Relaxed structures: P6/mmm Li3N(10-10) on Pm-3m BaSnO3(100)

5 cells of Li3N(10-10) on 4 of BaSnO3(100), with [1-21-6] along [010]; the film is strained by +2.1% and −4.3% in the plane and +0.2% along its normal. The learned potential PET-MAD placed the film on the substrate, for up to three pairs of terminations. DFT then relaxed up to 6 Å on each side of the interface, with the rest of the substrate held and the rest of the film rigid, and the same atoms of each slab alone.

The interface (20 Ba, 120 Li, 40 N, 60 O and 20 Sn atoms), relaxed in r2SCAN+rVV10:
260
Lattice="8.2465 0 0 0 8.2465 0 0 0 57.6" pbc="T T F"
O 2.059 2.06 6.941
O 6.182 2.06 6.941
O 2.059 6.183 6.941
O 6.182 6.183 6.941
Ba 0.001 4.122 7.065
Ba 4.125 4.122 7.065
Ba 0.001 8.245 7.065
Ba 4.125 8.245 7.065
O 0 2.06 9.001
Sn 2.061 2.059 8.979
O 4.123 2.06 9.001
Sn 6.184 2.059 8.979
O 2.062 4.122 9.001
O 6.185 4.122 9.001
O 0 6.183 9.001
Sn 2.061 6.183 8.979
O 4.123 6.183 9.001
Sn 6.184 6.183 8.979
O 2.062 8.245 9.001
O 6.185 8.245 9.001
O 2.061 2.062 11.05
O 6.184 2.062 11.05
Ba 4.121 4.12 11.079
Ba 8.244 4.12 11.079
O 2.061 6.185 11.05
O 6.184 6.185 11.05
Ba 4.121 8.244 11.079
Ba 8.244 8.244 11.079
O 2.062 0 13.114
O 6.185 0 13.114
O 0 2.062 13.114
Sn 2.062 2.062 13.114
O 4.123 2.062 13.114
Sn 6.185 2.062 13.114
O 2.062 4.123 13.114
O 6.185 4.123 13.114
O 0 6.185 13.114
Sn 2.062 6.185 13.114
O 4.123 6.185 13.114
Sn 6.185 6.185 13.114
Ba 0 0 15.175
Ba 4.123 0 15.175
O 2.062 2.062 15.175
O 6.185 2.062 15.175
Ba 0 4.123 15.175
Ba 4.123 4.123 15.175
O 2.062 6.185 15.175
O 6.185 6.185 15.175
O 2.062 0 17.237
O 6.185 0 17.237
O 0 2.062 17.237
Sn 2.062 2.062 17.237
O 4.123 2.062 17.237
Sn 6.185 2.062 17.237
O 2.062 4.123 17.237
O 6.185 4.123 17.237
O 0 6.185 17.237
Sn 2.062 6.185 17.237
O 4.123 6.185 17.237
Sn 6.185 6.185 17.237
Ba 0 0 19.298
Ba 4.123 0 19.298
O 2.062 2.062 19.298
O 6.185 2.062 19.298
Ba 0 4.123 19.298
Ba 4.123 4.123 19.298
O 2.062 6.185 19.298
O 6.185 6.185 19.298
O 4.119 2.062 21.323
O 2.055 4.122 21.33
O 6.19 4.125 21.348
O 0.001 6.195 21.35
O 4.128 6.183 21.348
O 2.059 0.001 21.367
O 8.246 2.048 21.376
Sn 2.06 2.06 21.358
Sn 6.182 2.057 21.374
Sn 2.059 6.187 21.366
Sn 6.192 6.19 21.362
O 6.191 8.244 21.351
Ba 4.136 4.132 23.34
Ba 8.238 4.125 23.282
Ba 4.134 8.24 23.283
O 2.114 2.105 23.423
O 6.111 2.065 23.438
O 2.079 6.144 23.424
O 6.189 6.181 23.437
Ba 8.231 0.001 23.457
O 8.214 2.228 25.335
O 0.025 5.968 25.399
O 2.233 8.242 25.355
O 6.032 0.007 25.456
Sn 2.034 2.053 25.51
O 6.115 4.107 25.546
O 4.136 6.173 25.51
O 4.112 2.059 25.643
Sn 6.168 2.053 25.639
O 2.13 4.12 25.567
Sn 2.061 6.187 25.566
Sn 6.22 6.191 25.572
Li 4.139 0.009 26.035
Li 8.219 4.095 26.076
Li 4.125 4.067 26.197
Li 0.001 1.75 27.209
Li 1.937 0.022 27.309
Li 4.078 5.967 27.41
Li 0.056 6.354 27.404
Li 6.418 8.208 27.492
N 1.837 1.93 27.587
Li 2.228 3.969 27.593
Li 5.951 4.242 27.558
N 6.391 6.268 27.648
Li 3.824 2.279 27.655
N 1.973 6.397 27.688
N 6.423 1.937 27.776
N 4.133 4.188 28.251
Li 5.283 2.802 29.132
Li 2.851 5.392 29.12
Li 5.334 5.971 29.215
Li 7.643 2.729 29.341
Li 1.533 1.467 29.375
Li 1.75 7.16 29.68
Li 5.4 0.483 29.834
Li 7.304 5.48 29.776
Li 3.568 3.628 29.965
Li 7.712 7.951 30.839
N 6.033 7.032 30.945
N 1.221 0.399 30.99
N 4.517 2.07 30.972
N 7.661 3.821 30.961
Li 1.136 4.484 30.969
Li 2.949 1.093 31.121
N 2.752 5.353 31.059
Li 4.351 6.268 31.225
Li 6.052 3.025 31.301
Li 5.253 0.432 31.974
Li 0.305 2.082 31.974
Li 3.604 3.731 31.974
Li 6.902 5.38 31.974
Li 1.955 7.03 31.974
Li 1.132 0.434 33.002
Li 4.431 2.083 33.002
Li 7.729 3.732 33.002
Li 2.781 5.382 33.002
Li 6.08 7.031 33.002
N 5.252 0.428 34.054
Li 6.903 1.253 34.054
N 0.304 2.078 34.054
Li 1.955 2.902 34.054
N 3.603 3.727 34.054
Li 5.253 4.551 34.054
N 6.901 5.376 34.054
Li 0.305 6.201 34.054
N 1.954 7.026 34.054
Li 3.604 7.85 34.054
Li 1.13 0.432 35.108
Li 4.429 2.082 35.108
Li 7.727 3.731 35.108
Li 2.779 5.38 35.108
Li 6.078 7.03 35.108
Li 5.255 0.434 36.135
Li 0.307 2.083 36.135
Li 3.606 3.732 36.135
Li 6.905 5.382 36.135
Li 1.957 7.031 36.135
N 1.129 0.428 37.187
Li 2.779 1.253 37.187
N 4.427 2.078 37.187
Li 6.078 2.902 37.187
N 7.726 3.727 37.187
Li 1.13 4.551 37.187
N 2.778 5.376 37.187
Li 4.429 6.201 37.187
N 6.077 7.026 37.187
Li 7.727 7.85 37.187
Li 5.253 0.432 38.241
Li 0.305 2.082 38.241
Li 3.604 3.731 38.241
Li 6.902 5.38 38.241
Li 1.955 7.03 38.241
Li 1.132 0.434 39.269
Li 4.431 2.083 39.269
Li 7.729 3.732 39.269
Li 2.781 5.382 39.269
Li 6.08 7.031 39.269
N 5.252 0.428 40.32
Li 6.903 1.253 40.321
N 0.304 2.078 40.32
Li 1.955 2.902 40.321
N 3.603 3.727 40.32
Li 5.253 4.551 40.321
N 6.901 5.376 40.32
Li 0.305 6.201 40.321
N 1.954 7.026 40.32
Li 3.604 7.85 40.321
Li 1.13 0.432 41.374
Li 4.429 2.082 41.374
Li 7.727 3.731 41.374
Li 2.779 5.38 41.374
Li 6.078 7.03 41.374
Li 5.255 0.434 42.402
Li 0.307 2.083 42.402
Li 3.606 3.732 42.402
Li 6.905 5.382 42.402
Li 1.957 7.031 42.402
N 1.129 0.428 43.453
Li 2.779 1.253 43.454
N 4.427 2.078 43.453
Li 6.078 2.902 43.454
N 7.726 3.727 43.453
Li 1.13 4.551 43.454
N 2.778 5.376 43.453
Li 4.429 6.201 43.454
N 6.077 7.026 43.453
Li 7.727 7.85 43.454
Li 5.253 0.432 44.507
Li 0.305 2.082 44.507
Li 3.604 3.731 44.507
Li 6.902 5.38 44.507
Li 1.955 7.03 44.507
Li 1.132 0.434 45.535
Li 4.431 2.083 45.535
Li 7.729 3.732 45.535
Li 2.781 5.382 45.535
Li 6.08 7.031 45.535
N 5.253 0.429 46.564
Li 6.904 1.252 46.565
N 0.304 2.078 46.564
Li 1.956 2.901 46.565
N 3.603 3.727 46.564
Li 5.255 4.551 46.565
N 6.902 5.377 46.564
Li 0.307 6.2 46.565
N 1.954 7.026 46.564
Li 3.605 7.849 46.565
Li 1.124 0.428 47.616
Li 4.423 2.078 47.616
Li 7.721 3.727 47.616
Li 2.773 5.376 47.616
Li 6.072 7.026 47.616
Li 5.256 0.431 48.613
Li 0.308 2.081 48.613
Li 3.607 3.73 48.613
Li 6.905 5.379 48.613
Li 1.957 7.029 48.613
N 1.127 0.427 49.664
Li 2.78 1.249 49.75
N 4.426 2.076 49.664
Li 6.078 2.898 49.75
N 7.725 3.726 49.664
Li 1.131 4.548 49.75
N 2.777 5.375 49.664
Li 4.429 6.197 49.75
N 6.075 7.024 49.664
Li 7.728 7.846 49.75
Li 5.249 0.423 50.715
Li 0.301 2.072 50.715
Li 3.6 3.722 50.715
Li 6.898 5.371 50.715
Li 1.95 7.02 50.715

The strained slab of P6/mmm Li3N(10-10) alone (120 Li and 40 N atoms), relaxed in r2SCAN+rVV10:
160
Lattice="8.2465 0 0 0 8.2465 0 0 0 38.4" pbc="T T F"
Li 1.118 0.41 7.24
Li 4.416 2.059 7.24
Li 7.715 3.708 7.24
Li 2.767 5.358 7.24
Li 6.066 7.007 7.24
Li 6.894 1.234 8.203
Li 1.946 2.883 8.203
Li 5.245 4.532 8.203
Li 0.297 6.182 8.203
Li 3.595 7.831 8.203
N 5.242 0.412 8.29
N 0.294 2.062 8.29
N 3.593 3.711 8.29
N 6.892 5.36 8.29
N 1.944 7.009 8.29
Li 1.121 0.415 9.341
Li 4.42 2.064 9.341
Li 7.718 3.714 9.341
Li 2.77 5.363 9.341
Li 6.069 7.012 9.341
Li 5.245 0.416 10.339
Li 0.297 2.065 10.339
Li 3.595 3.714 10.339
Li 6.894 5.364 10.339
Li 1.946 7.013 10.339
N 1.121 0.416 11.39
Li 2.773 1.238 11.39
N 4.42 2.066 11.39
Li 6.071 2.887 11.39
N 7.719 3.715 11.39
Li 1.123 4.537 11.39
N 2.771 5.364 11.39
Li 4.422 6.186 11.39
N 6.069 7.014 11.39
Li 7.721 7.835 11.39
Li 5.245 0.42 12.419
Li 0.297 2.07 12.419
Li 3.595 3.719 12.419
Li 6.894 5.368 12.419
Li 1.946 7.018 12.419
Li 1.123 0.422 13.447
Li 4.422 2.071 13.447
Li 7.721 3.72 13.447
Li 2.773 5.37 13.447
Li 6.071 7.019 13.447
N 5.243 0.416 14.498
Li 6.894 1.24 14.499
N 0.295 2.065 14.498
Li 1.946 2.89 14.499
N 3.594 3.715 14.498
Li 5.245 4.539 14.499
N 6.893 5.364 14.498
Li 0.297 6.188 14.499
N 1.945 7.013 14.498
Li 3.595 7.838 14.499
Li 1.121 0.42 15.552
Li 4.42 2.07 15.552
Li 7.719 3.719 15.552
Li 2.771 5.368 15.552
Li 6.069 7.018 15.552
Li 5.247 0.422 16.58
Li 0.299 2.071 16.58
Li 3.597 3.72 16.58
Li 6.896 5.37 16.58
Li 1.948 7.019 16.58
N 1.12 0.416 17.632
Li 2.771 1.24 17.632
N 4.419 2.065 17.632
Li 6.069 2.89 17.632
N 7.717 3.715 17.632
Li 1.121 4.539 17.632
N 2.769 5.364 17.632
Li 4.42 6.188 17.632
N 6.068 7.013 17.632
Li 7.719 7.838 17.632
Li 5.245 0.42 18.686
Li 0.297 2.07 18.686
Li 3.595 3.719 18.686
Li 6.894 5.368 18.686
Li 1.946 7.018 18.686
Li 1.123 0.422 19.713
Li 4.422 2.071 19.713
Li 7.721 3.72 19.713
Li 2.773 5.37 19.713
Li 6.071 7.019 19.713
N 5.243 0.416 20.765
Li 6.894 1.24 20.765
N 0.295 2.065 20.765
Li 1.946 2.89 20.765
N 3.594 3.715 20.765
Li 5.245 4.539 20.765
N 6.893 5.364 20.765
Li 0.297 6.188 20.765
N 1.945 7.013 20.765
Li 3.595 7.838 20.765
Li 1.121 0.42 21.819
Li 4.42 2.07 21.819
Li 7.719 3.719 21.819
Li 2.771 5.368 21.819
Li 6.069 7.018 21.819
Li 5.247 0.422 22.847
Li 0.299 2.071 22.847
Li 3.597 3.72 22.847
Li 6.896 5.37 22.847
Li 1.948 7.019 22.847
N 1.12 0.416 23.898
Li 2.771 1.24 23.899
N 4.419 2.065 23.898
Li 6.069 2.89 23.899
N 7.717 3.715 23.898
Li 1.121 4.539 23.899
N 2.769 5.364 23.898
Li 4.42 6.188 23.899
N 6.068 7.013 23.898
Li 7.719 7.838 23.899
Li 5.245 0.42 24.952
Li 0.297 2.07 24.952
Li 3.595 3.719 24.952
Li 6.894 5.368 24.952
Li 1.946 7.018 24.952
Li 1.123 0.422 25.98
Li 4.422 2.071 25.98
Li 7.721 3.72 25.98
Li 2.773 5.37 25.98
Li 6.071 7.019 25.98
N 5.244 0.416 27.009
Li 6.895 1.24 27.009
N 0.296 2.066 27.009
Li 1.947 2.889 27.009
N 3.595 3.715 27.009
Li 5.246 4.538 27.009
N 6.893 5.364 27.009
Li 0.298 6.188 27.009
N 1.945 7.014 27.009
Li 3.597 7.837 27.009
Li 1.115 0.416 28.061
Li 4.414 2.066 28.061
Li 7.713 3.715 28.061
Li 2.765 5.364 28.061
Li 6.063 7.013 28.061
Li 5.247 0.419 29.058
Li 0.299 2.068 29.058
Li 3.598 3.718 29.058
Li 6.896 5.367 29.058
Li 1.949 7.016 29.058
N 1.119 0.415 30.109
N 4.417 2.064 30.109
N 7.716 3.713 30.109
N 2.768 5.363 30.109
N 6.067 7.012 30.109
Li 2.771 1.237 30.194
Li 6.07 2.886 30.194
Li 1.122 4.535 30.194
Li 4.42 6.185 30.194
Li 7.719 7.834 30.194
Li 5.24 0.411 31.16
Li 0.292 2.06 31.16
Li 3.591 3.709 31.16
Li 6.889 5.359 31.16
Li 1.942 7.008 31.16
